Relaxed surfaces of N6ZrHf5 (P3m1)

Miller indices refer to the conventional cell with roughly a = 3.2 Å, c = 16.2 Å. A slab's termination, or an adsorbate's site, needn't be the most stable one. Unless it was free, the lattice is the bulk crystal's, which may come from another functional.

A (10-10) slab (15 Hf, 18 N and 3 Zr atoms), relaxed in r2SCAN with the first 20 atoms held:
36
Lattice="3.1832 0 0 0 15.992 0 0 0 26.027" pbc="T T F"
Zr 0 1.37 11.176
Hf 0 6.713 11.176
N 0 10.634 11.176
N 0 13.422 11.176
N 1.592 2.733 12.095
N 1.592 5.488 12.095
Hf 1.592 9.397 12.095
Hf 1.592 14.716 12.095
Hf 0 4.077 13.013
N 0 8.063 13.013
Hf 0 12.031 13.013
N 0 15.984 13.013
Zr 1.592 1.37 13.932
Hf 1.592 6.713 13.932
N 1.592 10.634 13.932
N 1.592 13.422 13.932
N 0 2.733 14.851
N 0 5.488 14.851
Hf 0 9.397 14.851
Hf 0 14.716 14.851
Hf 0 12.019 7.78
N 1.592 10.592 8.415
N 1.592 13.445 8.413
Hf 0 9.386 9.435
Hf 0 14.668 9.431
N 1.592 0.055 10.154
N 1.592 7.98 10.183
Hf 1.592 12.023 10.309
Hf 1.592 4.081 15.725
N 1.592 8.132 15.838
N 1.592 15.903 15.864
Zr 0 1.4 16.593
Hf 0 6.722 16.597
N 1.592 2.684 17.622
N 1.592 5.531 17.622
Hf 0 4.079 18.245

A (10-10) slab with H added as an adsorbate (1 H, 30 Hf, 36 N and 6 Zr atoms), relaxed in r2SCAN with the first 56 atoms held:
73
Lattice="6.3664 0 0 0 15.992 0 0 0 26.027" pbc="T T F"
Hf 0 4.079 6.532
Hf 3.183 4.079 6.532
N 1.592 2.684 7.155
N 4.775 2.684 7.155
N 1.592 5.531 7.155
N 4.775 5.531 7.155
Zr 0 1.4 8.184
Zr 3.183 1.4 8.184
Hf 0 6.722 8.18
Hf 3.183 6.722 8.18
N 1.592 8.132 8.939
N 4.775 8.132 8.939
N 1.592 15.903 8.913
N 4.775 15.903 8.913
Hf 1.592 4.081 9.052
Hf 4.775 4.081 9.052
N 0 2.733 9.926
N 3.183 2.733 9.926
N 0 5.488 9.926
N 3.183 5.488 9.926
Hf 0 9.397 9.926
Hf 3.183 9.397 9.926
Hf 0 14.716 9.926
Hf 3.183 14.716 9.926
Zr 1.592 1.37 10.845
Zr 4.775 1.37 10.845
Hf 1.592 6.713 10.845
Hf 4.775 6.713 10.845
N 1.592 10.634 10.845
N 4.775 10.634 10.845
N 1.592 13.422 10.845
N 4.775 13.422 10.845
Hf 0 4.077 11.763
Hf 3.183 4.077 11.763
N 0 8.063 11.763
N 3.183 8.063 11.763
Hf 0 12.031 11.763
Hf 3.183 12.031 11.763
N 0 15.984 11.763
N 3.183 15.984 11.763
N 1.592 2.733 12.682
N 4.775 2.733 12.682
N 1.592 5.488 12.682
N 4.775 5.488 12.682
Hf 1.592 9.397 12.682
Hf 4.775 9.397 12.682
Hf 1.592 14.716 12.682
Hf 4.775 14.716 12.682
Zr 0 1.37 13.601
Zr 3.183 1.37 13.601
Hf 0 6.713 13.601
Hf 3.183 6.713 13.601
N 0 10.634 13.601
N 3.183 10.634 13.601
N 0 13.422 13.601
N 3.183 13.422 13.601
Hf 1.592 12.024 14.496
Hf 4.775 12.023 14.456
N 1.592 0.041 14.622
N 4.775 0.044 14.628
N 1.592 7.997 14.587
N 4.775 7.991 14.595
Hf 3.19 9.397 15.347
Hf 6.359 9.397 15.347
Hf 3.187 14.655 15.35
Hf 6.362 14.655 15.35
N 1.592 10.577 16.291
N 1.592 13.46 16.295
N 4.775 10.602 16.375
N 4.775 13.431 16.374
Hf 0.031 12.015 17.056
Hf 3.154 12.016 17.055
H 1.593 12.013 18.428

A (10-10) slab with H added as an adsorbate (1 H, 30 Hf, 36 N and 6 Zr atoms), relaxed in r2SCAN with the first 56 atoms held:
73
Lattice="6.3664 0 0 0 15.992 0 0 0 26.027" pbc="T T F"
Hf 0 12.019 6.53
Hf 3.183 12.019 6.53
N 1.592 10.592 7.165
N 4.775 10.592 7.165
N 1.592 13.445 7.163
N 4.775 13.445 7.163
Hf 0 9.386 8.185
Hf 3.183 9.386 8.185
Hf 0 14.668 8.181
Hf 3.183 14.668 8.181
N 1.592 0.055 8.904
N 4.775 0.055 8.904
N 1.592 7.98 8.933
N 4.775 7.98 8.933
Hf 1.592 12.023 9.059
Hf 4.775 12.023 9.059
Zr 0 1.37 9.926
Zr 3.183 1.37 9.926
Hf 0 6.713 9.926
Hf 3.183 6.713 9.926
N 0 10.634 9.926
N 3.183 10.634 9.926
N 0 13.422 9.926
N 3.183 13.422 9.926
N 1.592 2.733 10.845
N 4.775 2.733 10.845
N 1.592 5.488 10.845
N 4.775 5.488 10.845
Hf 1.592 9.397 10.845
Hf 4.775 9.397 10.845
Hf 1.592 14.716 10.845
Hf 4.775 14.716 10.845
Hf 0 4.077 11.763
Hf 3.183 4.077 11.763
N 0 8.063 11.763
N 3.183 8.063 11.763
Hf 0 12.031 11.763
Hf 3.183 12.031 11.763
N 0 15.984 11.763
N 3.183 15.984 11.763
Zr 1.592 1.37 12.682
Zr 4.775 1.37 12.682
Hf 1.592 6.713 12.682
Hf 4.775 6.713 12.682
N 1.592 10.634 12.682
N 4.775 10.634 12.682
N 1.592 13.422 12.682
N 4.775 13.422 12.682
N 0 2.733 13.601
N 3.183 2.733 13.601
N 0 5.488 13.601
N 3.183 5.488 13.601
Hf 0 9.397 13.601
Hf 3.183 9.397 13.601
Hf 0 14.716 13.601
Hf 3.183 14.716 13.601
Hf 1.592 4.083 14.496
Hf 4.775 4.081 14.461
N 1.592 8.114 14.585
N 4.775 8.12 14.594
N 1.592 15.919 14.612
N 4.775 15.913 14.618
Zr 3.191 1.407 15.344
Zr 6.359 1.407 15.344
Hf 3.187 6.706 15.353
Hf 6.362 6.706 15.353
N 1.592 2.672 16.295
N 1.592 5.55 16.305
N 4.775 2.698 16.385
N 4.775 5.518 16.385
Hf 0.034 4.073 17.053
Hf 3.149 4.073 17.052
H 1.591 4.089 18.436

A (10-10) slab with H added as an adsorbate (1 H, 30 Hf, 36 N and 6 Zr atoms), relaxed in r2SCAN with the first 56 atoms held:
73
Lattice="6.3664 0 0 0 15.992 0 0 0 26.027" pbc="T T F"
Hf 0 4.079 6.532
Hf 3.183 4.079 6.532
N 1.592 2.684 7.155
N 4.775 2.684 7.155
N 1.592 5.531 7.155
N 4.775 5.531 7.155
Zr 0 1.4 8.184
Zr 3.183 1.4 8.184
Hf 0 6.722 8.18
Hf 3.183 6.722 8.18
N 1.592 8.132 8.939
N 4.775 8.132 8.939
N 1.592 15.903 8.913
N 4.775 15.903 8.913
Hf 1.592 4.081 9.052
Hf 4.775 4.081 9.052
N 0 2.733 9.926
N 3.183 2.733 9.926
N 0 5.488 9.926
N 3.183 5.488 9.926
Hf 0 9.397 9.926
Hf 3.183 9.397 9.926
Hf 0 14.716 9.926
Hf 3.183 14.716 9.926
Zr 1.592 1.37 10.845
Zr 4.775 1.37 10.845
Hf 1.592 6.713 10.845
Hf 4.775 6.713 10.845
N 1.592 10.634 10.845
N 4.775 10.634 10.845
N 1.592 13.422 10.845
N 4.775 13.422 10.845
Hf 0 4.077 11.763
Hf 3.183 4.077 11.763
N 0 8.063 11.763
N 3.183 8.063 11.763
Hf 0 12.031 11.763
Hf 3.183 12.031 11.763
N 0 15.984 11.763
N 3.183 15.984 11.763
N 1.592 2.733 12.682
N 4.775 2.733 12.682
N 1.592 5.488 12.682
N 4.775 5.488 12.682
Hf 1.592 9.397 12.682
Hf 4.775 9.397 12.682
Hf 1.592 14.716 12.682
Hf 4.775 14.716 12.682
Zr 0 1.37 13.601
Zr 3.183 1.37 13.601
Hf 0 6.713 13.601
Hf 3.183 6.713 13.601
N 0 10.634 13.601
N 3.183 10.634 13.601
N 0 13.422 13.601
N 3.183 13.422 13.601
Hf 1.604 12.023 14.457
Hf 4.763 12.023 14.457
N 1.589 0.048 14.63
N 4.777 0.048 14.63
N 1.59 7.986 14.595
N 4.776 7.986 14.595
Hf 0 9.392 15.35
Hf 3.183 9.383 15.341
Hf 3.183 14.67 15.344
Hf 0 14.659 15.352
N 1.592 10.601 16.352
N 4.775 10.601 16.352
N 1.592 13.432 16.352
N 4.775 13.432 16.352
Hf 3.183 12.014 16.964
Hf 0 12.014 17.056
H 0 12.008 18.957

A (10-10) slab with N added as an adsorbate (30 Hf, 37 N and 6 Zr atoms), relaxed in r2SCAN with the first 56 atoms held:
73
Lattice="6.3664 0 0 0 15.992 0 0 0 26.027" pbc="T T F"
Hf 0 4.079 6.532
Hf 3.183 4.079 6.532
N 1.592 2.684 7.155
N 4.775 2.684 7.155
N 1.592 5.531 7.155
N 4.775 5.531 7.155
Zr 0 1.4 8.184
Zr 3.183 1.4 8.184
Hf 0 6.722 8.18
Hf 3.183 6.722 8.18
N 1.592 8.132 8.939
N 4.775 8.132 8.939
N 1.592 15.903 8.913
N 4.775 15.903 8.913
Hf 1.592 4.081 9.052
Hf 4.775 4.081 9.052
N 0 2.733 9.926
N 3.183 2.733 9.926
N 0 5.488 9.926
N 3.183 5.488 9.926
Hf 0 9.397 9.926
Hf 3.183 9.397 9.926
Hf 0 14.716 9.926
Hf 3.183 14.716 9.926
Zr 1.592 1.37 10.845
Zr 4.775 1.37 10.845
Hf 1.592 6.713 10.845
Hf 4.775 6.713 10.845
N 1.592 10.634 10.845
N 4.775 10.634 10.845
N 1.592 13.422 10.845
N 4.775 13.422 10.845
Hf 0 4.077 11.763
Hf 3.183 4.077 11.763
N 0 8.063 11.763
N 3.183 8.063 11.763
Hf 0 12.031 11.763
Hf 3.183 12.031 11.763
N 0 15.984 11.763
N 3.183 15.984 11.763
N 1.592 2.733 12.682
N 4.775 2.733 12.682
N 1.592 5.488 12.682
N 4.775 5.488 12.682
Hf 1.592 9.397 12.682
Hf 4.775 9.397 12.682
Hf 1.592 14.716 12.682
Hf 4.775 14.716 12.682
Zr 0 1.37 13.601
Zr 3.183 1.37 13.601
Hf 0 6.713 13.601
Hf 3.183 6.713 13.601
N 0 10.634 13.601
N 3.183 10.634 13.601
N 0 13.422 13.601
N 3.183 13.422 13.601
Hf 1.592 12.021 14.419
Hf 4.775 12.018 14.513
N 1.592 0.026 14.622
N 4.775 0.033 14.62
N 1.592 8.007 14.591
N 4.775 8 14.589
Hf 3.198 9.432 15.362
Hf 6.351 9.431 15.362
Hf 3.197 14.622 15.362
Hf 6.353 14.622 15.362
N 1.591 10.605 16.218
N 1.591 13.418 16.207
N 4.774 10.562 16.393
N 4.775 13.461 16.387
Hf 0.164 12.019 17.186
Hf 3.018 12.019 17.186
N 1.591 12.024 18.538

A (10-10) slab with N added as an adsorbate (30 Hf, 37 N and 6 Zr atoms), relaxed in r2SCAN with the first 56 atoms held:
73
Lattice="6.3664 0 0 0 15.992 0 0 0 26.027" pbc="T T F"
Hf 0 12.019 6.53
Hf 3.183 12.019 6.53
N 1.592 10.592 7.165
N 4.775 10.592 7.165
N 1.592 13.445 7.163
N 4.775 13.445 7.163
Hf 0 9.386 8.185
Hf 3.183 9.386 8.185
Hf 0 14.668 8.181
Hf 3.183 14.668 8.181
N 1.592 0.055 8.904
N 4.775 0.055 8.904
N 1.592 7.98 8.933
N 4.775 7.98 8.933
Hf 1.592 12.023 9.059
Hf 4.775 12.023 9.059
Zr 0 1.37 9.926
Zr 3.183 1.37 9.926
Hf 0 6.713 9.926
Hf 3.183 6.713 9.926
N 0 10.634 9.926
N 3.183 10.634 9.926
N 0 13.422 9.926
N 3.183 13.422 9.926
N 1.592 2.733 10.845
N 4.775 2.733 10.845
N 1.592 5.488 10.845
N 4.775 5.488 10.845
Hf 1.592 9.397 10.845
Hf 4.775 9.397 10.845
Hf 1.592 14.716 10.845
Hf 4.775 14.716 10.845
Hf 0 4.077 11.763
Hf 3.183 4.077 11.763
N 0 8.063 11.763
N 3.183 8.063 11.763
Hf 0 12.031 11.763
Hf 3.183 12.031 11.763
N 0 15.984 11.763
N 3.183 15.984 11.763
Zr 1.592 1.37 12.682
Zr 4.775 1.37 12.682
Hf 1.592 6.713 12.682
Hf 4.775 6.713 12.682
N 1.592 10.634 12.682
N 4.775 10.634 12.682
N 1.592 13.422 12.682
N 4.775 13.422 12.682
N 0 2.733 13.601
N 3.183 2.733 13.601
N 0 5.488 13.601
N 3.183 5.488 13.601
Hf 0 9.397 13.601
Hf 3.183 9.397 13.601
Hf 0 14.716 13.601
Hf 3.183 14.716 13.601
Hf 1.592 4.084 14.422
Hf 4.775 4.082 14.514
N 1.592 8.11 14.585
N 4.775 8.117 14.584
N 1.592 15.943 14.612
N 4.775 15.932 14.615
Zr 3.2 1.449 15.358
Zr 6.35 1.449 15.358
Hf 3.198 6.679 15.365
Hf 6.352 6.679 15.365
N 1.592 2.703 16.206
N 1.592 5.508 16.22
N 4.775 2.664 16.4
N 4.775 5.551 16.389
Hf 0.166 4.078 17.188
Hf 3.018 4.078 17.188
N 1.592 4.072 18.541
